Relaxed point defects in CsLa3P2Se2 (R-3m)

Each is one defect in a periodic cell, named by the atoms that it adds and removes. Nearby atoms may have rearranged, and its site needn't be the most stable one. Unless it was free, the lattice is the bulk crystal's, which may come from another functional.

Cs in place of one Se atom (Cs8La21P14Se13, charge +3), loosely relaxed in r2SCAN:
56
Lattice="-10.9244 3.7843 0 -2.1849 11.3529 0 -2.1849 -1.2614 -15.4483" pbc="T T T"
Cs -8.732 2.524 -15.439
Cs -6.595 8.867 -13.178
Se -6.457 1.17 -12.856
Se -8.717 5.167 -12.867
Se -4.409 5.173 -12.851
Se -10.779 8.794 -12.853
Se -13.23 12.573 -12.859
Se -2.285 1.148 -12.85
La -13.106 7.571 -11.256
La -10.952 3.727 -11.232
La -6.594 3.847 -11.23
La -10.859 11.349 -11.23
La -4.371 0.297 -10.917
La -8.994 7.408 -10.928
La -4.122 7.427 -10.934
P -8.737 2.515 -9.496
P -6.552 6.336 -9.521
P -8.705 10.068 -9.532
P -4.391 10.074 -9.527
P -4.359 2.636 -9.43
P -11.023 6.256 -9.426
P -13.025 10.033 -9.432
La -6.59 1.284 -7.687
La -2.204 1.256 -7.652
La -8.751 5.003 -7.689
La -4.365 5.062 -7.653
La -10.92 8.823 -7.654
La -6.552 8.834 -7.744
La -13.08 12.641 -7.687
P -10.933 3.79 -6.023
P -6.557 3.787 -6.042
P -2.177 3.778 -6.017
P -8.727 7.556 -6.035
P -4.351 7.588 -6.031
P -6.574 11.343 -6.028
P -10.926 11.353 -6.031
La -8.756 2.533 -4.266
La -4.378 2.505 -4.274
La -6.535 6.323 -4.285
La -2.178 6.308 -4.251
La -8.751 10.077 -4.268
La -4.379 10.09 -4.263
La -10.918 6.325 -4.248
Se -4.365 5.001 -2.671
Se -8.687 5.068 -2.672
Se -8.783 12.633 -2.676
Se -2.183 1.252 -2.614
Se -10.923 8.834 -2.628
Se -6.547 8.838 -2.614
Se -2.193 8.839 -2.611
Cs -10.7 3.908 -0.237
Cs -4.374 7.321 -0.235
Cs -6.783 11.479 -0.249
Cs -2.167 3.803 -0.021
Cs -8.764 7.575 -0.015
Cs -10.913 11.324 -0.015

Cs in place of one P atom (Cs8La21P13Se14, charge +4), relaxed in r2SCAN:
56
Lattice="-10.9244 3.7843 0 -2.1849 11.3529 0 -2.1849 -1.2614 -15.4483" pbc="T T T"
Se -6.841 1.376 -12.971
Se -4.333 4.735 -12.972
Se -8.483 5.232 -12.977
Se -10.926 8.829 -12.807
Se -13.102 4.869 -12.684
Se -6.42 8.919 -12.688
Se -13.264 12.692 -12.686
La -4.77 0.223 -11.483
La -10.521 4.017 -11.486
La -4.374 7.112 -11.488
La -6.554 3.782 -11.155
La -13.034 7.452 -11.188
La -8.685 7.684 -11.185
La -11.056 11.343 -11.19
Cs -4.368 10.097 -9.687
P -8.815 2.537 -9.493
P -4.344 2.45 -9.488
P -10.919 6.233 -9.464
P -6.504 6.36 -9.482
P -13.177 10.13 -9.462
P -8.674 10.126 -9.459
La -6.495 1.266 -7.712
La -8.766 4.988 -7.712
La -4.407 5.096 -7.712
La -10.927 8.834 -7.723
La -2.185 1.547 -7.521
La -6.81 8.692 -7.52
La -12.865 12.471 -7.518
P -10.967 3.76 -6.098
P -4.368 7.614 -6.102
P -6.506 11.327 -6.104
P -6.55 3.781 -6.02
P -2.173 3.867 -5.982
P -8.818 7.531 -5.98
P -10.853 11.306 -5.981
La -4.371 10.08 -4.289
La -8.708 2.546 -4.229
La -4.394 2.537 -4.225
La -10.949 6.309 -4.179
La -6.56 6.275 -4.226
La -2.18 6.327 -4.181
La -8.727 10.076 -4.175
Se -2.212 1.229 -2.661
Se -2.152 8.866 -2.66
Se -4.365 5.048 -2.636
Se -8.759 5.06 -2.639
Se -10.925 8.838 -2.611
Se -6.535 8.801 -2.645
Se -8.731 12.612 -2.632
Cs -2.191 3.664 -0.098
Cs -6.643 3.841 -0.096
Cs -4.266 7.632 -0.112
Cs -0.011 0.002 -0.024
Cs -8.771 7.6 -0.009
Cs -6.555 11.288 -0.019
Cs -10.881 11.388 -0.009

Cs in place of one La atom (Cs8La20P14Se14, charge -2), relaxed in r2SCAN:
56
Lattice="-10.9244 3.7843 0 -2.1849 11.3529 0 -2.1849 -1.2614 -15.4483" pbc="T T T"
Cs -4.377 2.751 -15.416
Cs -11.112 6.177 -15.416
Cs -12.906 9.993 -15.416
Se -6.557 1.256 -12.878
Se -8.746 5.036 -12.882
Se -6.55 8.829 -12.865
Se -13.106 12.62 -12.874
Se -13.147 5.026 -12.819
Se -4.358 5.089 -12.829
Se -10.89 8.799 -12.834
La -10.92 3.785 -11.197
La -6.555 3.787 -11.214
La -13.105 7.567 -11.179
La -8.72 7.557 -11.192
La -4.362 7.585 -11.189
La -6.574 11.345 -11.189
La -10.928 11.352 -11.198
P -8.744 2.52 -9.514
P -4.368 2.509 -9.506
P -10.923 6.314 -9.488
P -6.534 6.307 -9.5
P -13.092 10.094 -9.489
P -8.748 10.075 -9.485
P -4.363 10.092 -9.467
La -2.183 1.23 -7.687
La -6.577 1.274 -7.742
La -4.366 5.022 -7.739
La -8.722 5.053 -7.741
La -10.926 8.832 -7.735
La -6.528 8.85 -7.689
La -13.134 12.623 -7.678
P -10.786 3.843 -6.124
P -4.374 7.415 -6.118
P -6.672 11.442 -6.118
P -6.549 3.783 -6.017
P -2.155 3.76 -6.035
P -8.728 7.6 -6.041
P -10.948 11.339 -6.029
La -8.74 2.496 -4.271
La -4.341 2.535 -4.275
La -10.941 6.294 -4.256
La -6.577 6.325 -4.265
La -2.183 6.324 -4.256
La -8.716 10.074 -4.258
Cs -4.371 10.093 -3.903
Se -10.917 8.829 -2.675
Se -8.768 4.975 -2.636
Se -4.41 5.109 -2.635
Se -8.656 12.618 -2.639
Se -2.178 1.7 -2.409
Se -6.925 8.609 -2.407
Se -12.733 12.394 -2.415
Cs -6.549 3.784 -0.049
Cs -4.377 7.601 -0.046
Cs -6.516 11.337 -0.047
Cs -2.203 11.329 -0.047

La in place of one Se atom (Cs7La22P14Se13, charge +1), loosely relaxed in r2SCAN:
56
Lattice="-10.9244 3.7843 0 -2.1849 11.3529 0 -2.1849 -1.2614 -15.4483" pbc="T T T"
Se -6.57 1.356 -12.905
Se -13.147 4.97 -12.9
Se -8.838 5.047 -12.92
Se -4.386 5.013 -12.918
Se -10.916 8.831 -12.921
Se -13.123 12.534 -12.913
La -6.459 8.87 -11.355
La -6.636 3.913 -11.25
La -11.011 3.672 -11.229
La -13.141 7.583 -11.217
La -10.815 11.348 -11.236
La -9.184 7.323 -11.09
La -4.422 0.523 -11.032
La -3.939 7.284 -11.021
P -6.564 6.503 -9.631
P -8.586 10.024 -9.625
P -4.487 10.025 -9.613
P -8.729 2.514 -9.504
P -4.406 2.719 -9.391
P -11.046 6.186 -9.423
P -12.923 10.023 -9.378
La -6.568 1.304 -7.713
La -2.23 1.262 -7.684
La -8.777 5.005 -7.707
La -4.345 5.081 -7.673
La -10.879 8.797 -7.687
La -13.035 12.592 -7.706
La -6.542 8.843 -7.642
P -10.942 3.786 -6.037
P -6.567 3.802 -6.039
P -2.183 3.795 -6.022
P -8.725 7.546 -6.017
P -4.357 7.602 -6.026
P -10.912 11.36 -6.011
P -6.585 11.367 -6.008
La -8.723 2.516 -4.289
La -4.36 2.537 -4.29
La -10.918 6.301 -4.282
La -6.531 6.297 -4.279
La -2.165 6.298 -4.286
La -8.73 10.085 -4.276
La -4.361 10.083 -4.275
Se -2.193 1.259 -2.623
Se -8.737 5.05 -2.643
Se -4.364 5.053 -2.621
Se -10.924 8.826 -2.646
Se -6.552 8.842 -2.603
Se -2.195 8.842 -2.624
Se -8.74 12.627 -2.641
Cs -10.839 3.815 -0.14
Cs -4.386 7.482 -0.113
Cs -10.93 11.319 -0.053
Cs -6.625 11.434 -0.108
Cs -6.572 3.793 -0.039
Cs -2.177 3.797 -0.041
Cs -8.787 7.572 -0.047

La in place of one Se atom (Cs7La22P14Se13, charge +3), loosely relaxed in r2SCAN:
56
Lattice="-10.9244 3.7843 0 -2.1849 11.3529 0 -2.1849 -1.2614 -15.4483" pbc="T T T"
Se -6.591 1.203 -12.886
Se -2.302 1.198 -12.888
Se -8.73 5.135 -12.87
Se -4.408 5.064 -12.864
Se -13.271 12.568 -12.897
Se -10.913 8.803 -12.835
La -4.982 9.787 -12.528
La -6.617 3.812 -11.202
La -10.798 3.858 -11.171
La -13.103 7.547 -11.204
La -10.947 11.323 -11.18
La -8.796 7.581 -11.116
La -4.638 0.304 -10.905
La -4.265 7.201 -10.887
P -4.468 10.063 -9.737
P -8.78 2.508 -9.501
P -6.613 6.233 -9.451
P -10.944 6.317 -9.487
P -4.429 2.615 -9.398
P -13.072 10.003 -9.409
P -8.859 10.12 -9.427
La -6.624 8.82 -7.752
La -2.198 1.289 -7.689
La -8.761 5.038 -7.686
La -10.917 8.806 -7.671
La -13.095 12.596 -7.695
La -8.807 12.628 -7.668
La -4.418 5.022 -7.621
P -10.977 3.761 -6.069
P -4.403 7.605 -6.071
P -6.577 11.35 -6.065
P -6.6 3.786 -5.979
P -2.225 3.759 -6.016
P -8.743 7.567 -6.026
P -10.986 11.357 -6.006
La -8.758 2.507 -4.266
La -10.949 6.313 -4.281
La -6.542 6.327 -4.265
La -8.75 10.088 -4.253
La -4.408 10.09 -4.287
La -4.409 2.512 -4.237
La -2.205 6.301 -4.249
Se -8.723 5.085 -2.701
Se -10.942 8.818 -2.661
Se -2.21 1.263 -2.647
Se -4.394 5.043 -2.634
Se -6.573 8.841 -2.629
Se -2.223 8.825 -2.638
Se -8.787 12.607 -2.626
Cs -10.784 3.875 -0.491
Cs -2.234 3.808 -0.065
Cs -4.391 7.515 -0.121
Cs -8.77 7.587 -0.059
Cs -10.935 11.296 -0.057
Cs -6.64 11.364 -0.11
Cs -6.583 3.791 -0.048

La in place of one Se atom (Cs7La22P14Se13, charge +5), relaxed in r2SCAN:
56
Lattice="-10.9244 3.7843 0 -2.1849 11.3529 0 -2.1849 -1.2614 -15.4483" pbc="T T T"
Se -6.4 1.102 -12.918
Se -10.669 8.799 -12.919
Se -13.155 12.544 -12.854
Se -13.16 5.01 -12.845
Se -8.695 5.081 -12.85
Se -4.348 5.095 -12.831
La -8.076 9.752 -12.623
La -10.945 3.703 -11.242
La -6.525 3.844 -11.187
La -13.098 7.614 -11.218
La -11.005 11.46 -11.118
La -4.229 7.474 -11.048
La -4.104 0.404 -10.777
La -8.958 7.148 -10.819
P -8.572 10 -9.84
P -8.699 2.523 -9.507
P -6.518 6.274 -9.495
P -13.056 10.081 -9.495
P -4.331 10.064 -9.492
P -4.292 2.707 -9.385
P -11.041 6.196 -9.395
La -6.558 1.322 -7.664
La -10.944 8.813 -7.656
La -6.51 8.81 -7.729
La -13.084 12.636 -7.656
La -2.158 1.268 -7.555
La -8.729 4.984 -7.613
La -4.341 5.104 -7.614
P -8.721 7.574 -6.095
P -10.891 11.344 -6.083
P -6.57 11.338 -6.086
P -10.904 3.776 -6.011
P -6.529 3.77 -6.037
P -2.141 3.81 -6.018
P -4.35 7.603 -6.032
La -4.356 2.538 -4.257
La -8.733 10.08 -4.302
La -8.758 2.527 -4.233
La -10.884 6.334 -4.22
La -6.532 6.311 -4.248
La -2.158 6.324 -4.218
La -4.358 10.085 -4.239
Se -2.152 1.278 -2.668
Se -8.697 5.045 -2.658
Se -4.35 5.035 -2.659
Se -6.545 8.815 -2.663
Se -10.884 8.851 -2.653
Se -8.764 12.632 -2.725
Se -2.181 8.837 -2.623
Cs -6.702 11.441 -0.539
Cs -10.82 3.831 -0.149
Cs -6.537 3.77 -0.056
Cs -2.121 3.829 -0.078
Cs -8.73 7.519 -0.078
Cs -4.343 7.464 -0.141
Cs -10.897 11.339 -0.066

La in place of one Se atom (Cs7La22P14Se13, charge -1), relaxed in r2SCAN:
56
Lattice="-10.9244 3.7843 0 -2.1849 11.3529 0 -2.1849 -1.2614 -15.4483" pbc="T T T"
Cs -8.727 2.53 -15.445
Se -6.509 1.191 -12.858
Se -13.153 4.987 -12.886
Se -8.703 5.108 -12.882
Se -4.404 5.106 -12.882
Se -10.88 8.833 -12.883
Se -13.18 12.634 -12.88
La -6.547 8.886 -12.685
La -10.926 3.803 -11.22
La -6.556 3.796 -11.23
La -13.122 7.592 -11.249
La -10.951 11.364 -11.231
La -8.714 7.601 -11.054
La -4.471 7.648 -11.059
La -6.537 11.335 -11.011
P -8.737 2.531 -9.5
P -4.362 2.537 -9.486
P -10.925 6.333 -9.494
P -13.123 10.097 -9.499
P -6.568 6.238 -9.38
P -8.808 10.136 -9.386
P -4.3 10.152 -9.37
La -6.559 1.26 -7.752
La -2.155 1.271 -7.753
La -8.723 5.055 -7.756
La -4.378 5.056 -7.776
La -6.559 8.847 -7.76
La -10.937 8.856 -7.77
La -13.122 12.629 -7.762
P -10.917 3.801 -5.981
P -6.554 3.79 -5.981
P -2.192 3.805 -5.995
P -8.747 7.585 -6.014
P -4.377 7.584 -6.008
P -10.939 11.375 -5.989
P -6.553 11.368 -6
La -8.727 2.532 -4.296
La -4.36 2.533 -4.297
La -10.92 6.326 -4.295
La -6.549 6.315 -4.293
La -2.182 6.314 -4.292
La -8.748 10.102 -4.295
La -4.361 10.102 -4.285
Se -2.182 1.274 -2.607
Se -8.727 5.073 -2.616
Se -4.374 5.056 -2.608
Se -10.925 8.847 -2.619
Se -6.559 8.848 -2.623
Se -2.187 8.843 -2.604
Se -8.736 12.627 -2.615
Cs -10.819 3.837 -0.158
Cs -4.376 7.523 -0.117
Cs -6.657 11.397 -0.137
Cs -2.189 3.796 -0.006
Cs -8.747 7.579 -0.003
Cs -10.939 11.363 -0.001

La in place of one Se atom (Cs7La22P14Se13, charge +2, atomic moments summing to 0.6 μB), loosely relaxed in r2SCAN:
56
Lattice="-10.9244 3.7843 0 -2.1849 11.3529 0 -2.1849 -1.2614 -15.4483" pbc="T T T"
Se -6.549 1.341 -12.912
Se -13.13 5.023 -12.909
Se -4.379 5.031 -12.898
Se -8.822 5.064 -12.888
Se -10.923 8.83 -12.891
Se -13.072 12.547 -12.92
La -6.516 8.838 -11.382
La -11.02 3.673 -11.243
La -6.637 3.914 -11.245
La -13.123 7.564 -11.232
La -10.811 11.362 -11.246
La -4.409 0.527 -11.061
La -3.927 7.314 -11.051
La -9.171 7.342 -11.043
P -6.547 6.468 -9.632
P -8.601 10.035 -9.618
P -4.505 10.021 -9.631
P -8.742 2.52 -9.504
P -4.397 2.713 -9.396
P -11.063 6.187 -9.422
P -12.942 10.013 -9.394
La -6.567 1.304 -7.715
La -2.234 1.253 -7.671
La -8.767 5.017 -7.703
La -4.349 5.089 -7.662
La -10.89 8.795 -7.672
La -13.052 12.6 -7.713
La -6.559 8.821 -7.649
P -10.936 3.773 -6.047
P -6.564 3.796 -6.038
P -2.185 3.785 -6.019
P -8.735 7.546 -6.018
P -4.365 7.608 -6.024
P -10.913 11.359 -6.042
P -6.578 11.356 -6.022
La -8.733 2.515 -4.258
La -4.362 2.522 -4.261
La -10.926 6.286 -4.263
La -6.547 6.299 -4.255
La -2.172 6.309 -4.269
La -8.732 10.095 -4.251
La -4.356 10.093 -4.24
Se -10.926 8.824 -2.669
Se -2.189 1.264 -2.615
Se -8.738 5.047 -2.641
Se -4.363 5.054 -2.644
Se -6.553 8.836 -2.618
Se -2.183 8.828 -2.62
Se -8.741 12.624 -2.635
Cs -10.853 3.796 -0.114
Cs -6.566 3.795 -0.064
Cs -2.169 3.805 -0.079
Cs -4.389 7.505 -0.108
Cs -8.783 7.574 -0.073
Cs -10.919 11.318 -0.073
Cs -6.606 11.409 -0.101

La in place of one Se atom (Cs7La22P14Se13, charge +4, atomic moments summing to 0.3 μB), loosely relaxed in r2SCAN:
56
Lattice="-10.9244 3.7843 0 -2.1849 11.3529 0 -2.1849 -1.2614 -15.4483" pbc="T T T"
Se -6.609 1.238 -12.86
Se -2.308 1.208 -12.925
Se -4.389 5.025 -12.855
Se -8.75 5.13 -12.872
Se -13.222 12.547 -12.925
Se -10.921 8.806 -12.83
La -4.853 9.818 -12.577
La -6.631 3.83 -11.216
La -13.091 7.555 -11.193
La -10.936 11.315 -11.176
La -10.773 3.872 -11.129
La -8.804 7.581 -11.137
La -4.672 0.335 -10.887
La -4.269 7.157 -10.888
P -4.493 10.032 -9.781
P -8.778 2.505 -9.486
P -10.919 6.314 -9.492
P -8.81 10.102 -9.453
P -4.421 2.622 -9.404
P -6.604 6.27 -9.442
P -13.075 10.001 -9.408
La -2.214 1.297 -7.685
La -8.762 5.031 -7.664
La -6.606 8.825 -7.715
La -13.109 12.614 -7.689
La -4.423 5.026 -7.589
La -10.933 8.813 -7.645
La -8.824 12.642 -7.624
P -10.98 3.771 -6.067
P -4.385 7.594 -6.074
P -6.58 11.353 -6.076
P -2.208 3.748 -6.032
P -6.594 3.778 -6.001
P -8.745 7.568 -6.046
P -10.981 11.356 -6.026
La -8.77 2.516 -4.258
La -10.948 6.317 -4.276
La -6.561 6.344 -4.263
La -4.426 10.084 -4.3
La -4.421 2.516 -4.233
La -2.211 6.291 -4.243
La -8.763 10.08 -4.241
Se -2.218 1.258 -2.674
Se -4.404 5.047 -2.654
Se -8.723 5.074 -2.704
Se -10.951 8.81 -2.657
Se -2.227 8.813 -2.668
Se -6.573 8.844 -2.628
Se -8.786 12.604 -2.637
Cs -10.839 3.845 -0.514
Cs -2.26 3.804 -0.066
Cs -4.392 7.526 -0.086
Cs -8.76 7.591 -0.05
Cs -6.638 11.366 -0.067
Cs -6.578 3.807 -0.044
Cs -10.94 11.267 -0.049

La in place of one P atom (Cs7La22P13Se14, charge +2, atomic moments summing to 0.9 μB), loosely relaxed in r2SCAN:
56
Lattice="-10.9244 3.7843 0 -2.1849 11.3529 0 -2.1849 -1.2614 -15.4483" pbc="T T T"
Cs -10.942 6.346 -15.432
Cs -8.746 10.049 -15.431
Cs -13.071 10.099 -15.426
Se -6.834 1.351 -12.932
Se -4.307 4.747 -12.919
Se -8.498 5.266 -12.926
Se -10.918 8.823 -12.758
Se -13.11 4.876 -12.704
Se -6.439 8.912 -12.712
Se -13.256 12.688 -12.712
La -10.442 4.061 -11.315
La -4.363 7.019 -11.259
La -4.842 0.267 -11.244
La -6.552 3.783 -11.077
La -13.024 7.457 -11.095
La -8.678 7.691 -11.086
La -11.051 11.342 -11.094
La -4.394 10.079 -10.981
P -8.741 2.534 -9.441
P -4.387 2.542 -9.414
P -10.86 6.287 -9.422
P -6.552 6.288 -9.416
P -13.14 10.013 -9.419
P -8.805 10.155 -9.397
La -8.73 5.037 -7.651
La -10.917 8.833 -7.659
La -6.564 1.277 -7.649
La -2.182 1.322 -7.64
La -4.381 5.035 -7.64
La -6.621 8.81 -7.638
La -13.052 12.57 -7.646
P -10.947 3.769 -6.007
P -2.188 3.757 -5.992
P -8.725 7.583 -5.991
P -4.38 7.59 -6.014
P -6.539 11.346 -6.015
P -10.954 11.369 -5.977
P -6.561 3.789 -5.946
La -4.362 10.076 -4.258
La -8.726 2.527 -4.221
La -4.376 2.518 -4.208
La -10.925 6.307 -4.223
La -6.54 6.306 -4.219
La -2.175 6.301 -4.223
La -8.732 10.093 -4.208
Se -2.19 1.238 -2.614
Se -4.361 5.048 -2.59
Se -8.758 5.071 -2.608
Se -10.924 8.833 -2.596
Se -6.555 8.832 -2.583
Se -2.167 8.833 -2.608
Se -8.739 12.612 -2.579
Cs -2.189 3.669 -0.054
Cs -10.927 3.783 -0.079
Cs -6.631 3.859 -0.062
Cs -4.261 7.604 -0.073

La in place of one P atom (Cs7La22P13Se14, charge +4, atomic moments summing to 0.8 μB), loosely relaxed in r2SCAN:
56
Lattice="-10.9244 3.7843 0 -2.1849 11.3529 0 -2.1849 -1.2614 -15.4483" pbc="T T T"
Cs -8.723 10.016 -15.434
Se -8.247 5.448 -13.028
Se -6.907 1.368 -12.933
Se -4.312 4.629 -12.941
Se -10.919 8.8 -12.74
Se -13.304 12.682 -12.702
Se -13.084 4.823 -12.634
Se -6.213 9.071 -12.352
La -10.277 4.2 -11.635
La -4.404 6.965 -11.358
La -4.877 0.302 -11.29
La -6.554 3.77 -11.103
La -13.037 7.443 -11.109
La -8.656 7.74 -11.086
La -11.105 11.345 -11.134
La -3.898 10.277 -10.602
P -8.966 2.581 -9.529
P -10.896 6.222 -9.504
P -4.383 2.485 -9.406
P -6.557 6.251 -9.423
P -13.188 10.095 -9.43
P -8.804 10.176 -9.419
La -8.796 5.013 -7.679
La -10.933 8.802 -7.665
La -4.422 5.053 -7.636
La -6.644 8.787 -7.63
La -8.76 12.61 -7.622
La -2.221 1.403 -7.537
La -13.019 12.478 -7.517
P -10.988 3.741 -6.047
P -6.588 3.77 -5.987
P -2.199 3.784 -5.98
P -8.766 7.574 -6.014
P -4.403 7.568 -6.005
P -10.936 11.312 -5.975
P -6.58 11.343 -6.019
La -8.733 2.528 -4.196
La -4.409 2.498 -4.181
La -10.949 6.294 -4.197
La -6.586 6.299 -4.205
La -2.203 6.293 -4.172
La -8.739 10.066 -4.17
La -4.395 10.069 -4.23
Se -2.157 8.842 -2.653
Se -2.204 1.22 -2.633
Se -4.393 5.033 -2.616
Se -8.785 5.052 -2.614
Se -10.95 8.812 -2.598
Se -6.561 8.807 -2.59
Se -8.753 12.594 -2.582
Cs -4.155 7.618 -0.176
Cs -2.22 3.621 -0.088
Cs -6.644 3.861 -0.106
Cs -8.778 7.604 -0.028
Cs -2.239 11.328 -0.045
Cs -10.885 11.351 0

La in place of one P atom (Cs7La22P13Se14, charge +6), loosely relaxed in r2SCAN:
56
Lattice="-10.9244 3.7843 0 -2.1849 11.3529 0 -2.1849 -1.2614 -15.4483" pbc="T T T"
Se -7.061 1.455 -12.978
Se -4.297 4.525 -12.965
Se -8.291 5.395 -12.973
Se -10.923 8.824 -12.737
Se -13.08 4.735 -12.569
Se -6.288 9.019 -12.49
Se -13.404 12.75 -12.54
La -5.012 0.373 -11.481
La -10.265 4.141 -11.513
La -4.38 6.851 -11.466
La -6.55 3.784 -11.071
La -12.997 7.416 -11.105
La -8.669 7.735 -11.101
La -11.113 11.329 -11.112
La -4.346 10.161 -10.714
P -4.337 2.399 -9.477
P -8.846 2.557 -9.488
P -10.874 6.19 -9.484
P -6.474 6.358 -9.456
P -13.213 10.085 -9.465
P -8.691 10.182 -9.47
La -10.927 8.834 -7.667
La -6.512 1.266 -7.648
La -8.759 4.995 -7.649
La -4.405 5.074 -7.639
La -2.181 1.448 -7.519
La -6.733 8.749 -7.528
La -12.954 12.512 -7.526
P -10.956 3.758 -6.079
P -4.373 7.601 -6.08
P -6.522 11.331 -6.07
P -6.552 3.774 -6.021
P -2.161 3.814 -6.012
P -8.779 7.566 -6.016
P -10.9 11.321 -6.015
La -4.369 10.075 -4.26
La -8.721 2.546 -4.215
La -4.392 2.514 -4.21
La -10.948 6.306 -4.184
La -6.564 6.296 -4.215
La -2.175 6.32 -4.188
La -8.729 10.085 -4.168
Se -2.199 1.222 -2.661
Se -4.366 5.043 -2.663
Se -8.768 5.068 -2.651
Se -2.144 8.85 -2.663
Se -10.928 8.829 -2.618
Se -6.542 8.815 -2.627
Se -8.741 12.615 -2.619
Cs -2.241 3.639 -0.163
Cs -6.649 3.911 -0.168
Cs -4.209 7.596 -0.183
Cs -2.203 11.341 -0.091
Cs -8.748 7.616 -0.025
Cs -10.879 11.349 -0.018
Cs -6.581 11.308 -0.025

La in place of one P atom (Cs7La22P13Se14, charge +3, atomic moments summing to 1.3 μB), relaxed in r2SCAN:
56
Lattice="-10.9244 3.7843 0 -2.1849 11.3529 0 -2.1849 -1.2614 -15.4483" pbc="T T T"
Cs -10.95 6.342 -15.446
Cs -8.745 10.046 -15.444
Cs -13.069 10.103 -15.441
Se -6.867 1.371 -12.936
Se -4.321 4.73 -12.929
Se -8.481 5.272 -12.925
Se -13.102 4.878 -12.693
Se -10.927 8.825 -12.745
Se -6.427 8.921 -12.67
Se -13.27 12.68 -12.683
La -4.865 0.288 -11.295
La -10.427 4.058 -11.324
La -4.361 7.001 -11.288
La -6.551 3.782 -11.087
La -13.032 7.458 -11.098
La -8.684 7.688 -11.091
La -11.054 11.34 -11.105
La -4.38 10.102 -10.942
P -8.736 2.54 -9.437
P -4.385 2.519 -9.426
P -10.862 6.29 -9.437
P -6.542 6.291 -9.419
P -13.139 10.023 -9.427
P -8.78 10.158 -9.42
La -10.927 8.824 -7.651
La -6.559 1.275 -7.635
La -2.179 1.347 -7.616
La -8.739 5.045 -7.637
La -4.38 5.04 -7.636
La -6.634 8.8 -7.623
La -13.042 12.563 -7.625
P -10.941 3.763 -6.021
P -6.553 3.785 -5.959
P -2.178 3.774 -5.986
P -8.73 7.582 -5.989
P -4.371 7.589 -6.019
P -10.936 11.349 -5.99
P -6.53 11.342 -6.021
La -8.736 2.527 -4.205
La -4.376 2.512 -4.196
La -10.939 6.301 -4.208
La -6.544 6.314 -4.197
La -2.183 6.311 -4.2
La -8.732 10.095 -4.186
La -4.366 10.081 -4.236
Se -2.185 1.233 -2.616
Se -4.358 5.043 -2.601
Se -8.755 5.067 -2.621
Se -10.925 8.827 -2.605
Se -6.55 8.831 -2.591
Se -2.161 8.83 -2.616
Se -8.735 12.614 -2.588
Cs -2.195 3.664 -0.065
Cs -6.645 3.865 -0.072
Cs -4.255 7.609 -0.078
Cs -13.115 15.124 -0.083

La in place of one P atom (Cs7La22P13Se14, charge +1, atomic moments summing to 0.4 μB), loosely relaxed in r2SCAN:
56
Lattice="-10.9244 3.7843 0 -2.1849 11.3529 0 -2.1849 -1.2614 -15.4483" pbc="T T T"
Cs -10.945 6.346 -15.424
Cs -13.073 10.098 -15.416
Cs -8.749 10.052 -15.419
Se -6.824 1.343 -12.929
Se -4.315 4.779 -12.926
Se -8.541 5.246 -12.921
Se -10.927 8.824 -12.758
Se -13.117 4.881 -12.735
Se -6.453 8.892 -12.739
Se -13.252 12.682 -12.725
La -10.476 4.05 -11.269
La -4.812 0.267 -11.227
La -4.355 7.054 -11.229
La -6.54 3.784 -11.075
La -13.045 7.47 -11.086
La -8.672 7.685 -11.089
La -11.047 11.356 -11.091
La -4.416 10.072 -10.991
P -8.724 2.527 -9.435
P -4.39 2.561 -9.413
P -10.851 6.301 -9.412
P -6.572 6.291 -9.406
P -13.123 9.996 -9.409
P -8.799 10.152 -9.397
La -2.179 1.328 -7.667
La -8.727 5.048 -7.663
La -4.372 5.031 -7.661
La -10.919 8.835 -7.677
La -6.608 8.812 -7.663
La -13.05 12.562 -7.666
La -8.751 12.622 -7.659
P -10.953 3.767 -6.012
P -2.186 3.758 -5.978
P -8.713 7.58 -5.983
P -4.375 7.593 -6.006
P -10.953 11.369 -5.971
P -6.535 11.352 -6.011
P -6.551 3.784 -5.946
La -4.362 10.076 -4.268
La -8.726 2.526 -4.233
La -4.371 2.518 -4.218
La -10.922 6.304 -4.239
La -6.535 6.304 -4.229
La -2.183 6.291 -4.233
La -8.726 10.09 -4.225
Se -2.186 1.237 -2.606
Se -4.363 5.045 -2.574
Se -8.755 5.07 -2.603
Se -10.92 8.834 -2.595
Se -6.553 8.831 -2.578
Se -2.165 8.832 -2.607
Se -8.741 12.614 -2.577
Cs -10.929 3.776 -0.077
Cs -4.268 7.604 -0.054
Cs -2.182 3.671 -0.035
Cs -6.636 3.852 -0.043

La in place of one P atom (Cs7La22P13Se14, charge +5, atomic moments summing to 0.4 μB), loosely relaxed in r2SCAN:
56
Lattice="-10.9244 3.7843 0 -2.1849 11.3529 0 -2.1849 -1.2614 -15.4483" pbc="T T T"
Cs -8.749 10.009 -15.444
Cs -13.096 10.121 -15.441
Se -8.081 5.442 -13.188
Se -6.818 1.319 -12.86
Se -4.281 4.836 -12.886
Se -10.955 8.756 -12.782
Se -6.448 8.947 -12.686
Se -13.024 4.722 -12.465
Se -13.364 12.833 -12.503
La -10.152 4.214 -11.974
La -4.474 7.212 -11.311
La -6.931 11.463 -11.289
La -6.476 3.77 -11.157
La -8.668 7.712 -11.184
La -11.109 11.307 -11.175
La -13.076 7.451 -11.145
La -12.013 3.169 -9.942
P -9.066 2.605 -9.605
P -10.978 5.985 -9.565
P -6.601 6.276 -9.453
P -4.399 2.444 -9.443
P -13.203 10.074 -9.431
P -8.815 10.109 -9.436
La -8.801 4.984 -7.728
La -4.46 5.059 -7.665
La -10.954 8.782 -7.691
La -8.767 12.588 -7.666
La -6.684 8.777 -7.636
La -2.339 1.48 -7.459
La -13.008 12.365 -7.477
P -11.066 3.699 -6.226
P -6.605 3.739 -6.038
P -2.227 3.82 -5.969
P -8.796 7.541 -6.048
P -4.431 7.54 -6.03
P -10.923 11.254 -5.99
P -6.634 11.336 -6.035
La -8.721 2.527 -4.259
La -4.429 10.073 -4.288
La -4.447 2.512 -4.176
La -10.964 6.301 -4.203
La -6.597 6.275 -4.243
La -2.227 6.283 -4.159
La -8.765 10.044 -4.191
Se -2.225 1.224 -2.664
Se -8.794 5.024 -2.658
Se -2.155 8.885 -2.749
Se -4.418 5.036 -2.62
Se -10.963 8.79 -2.601
Se -6.565 8.788 -2.648
Se -8.796 12.581 -2.619
Cs -4.09 7.73 -0.252
Cs -6.586 3.806 -0.135
Cs -8.731 7.603 -0.083
Cs -2.232 3.684 -0.036
Cs -2.228 11.36 -0.027
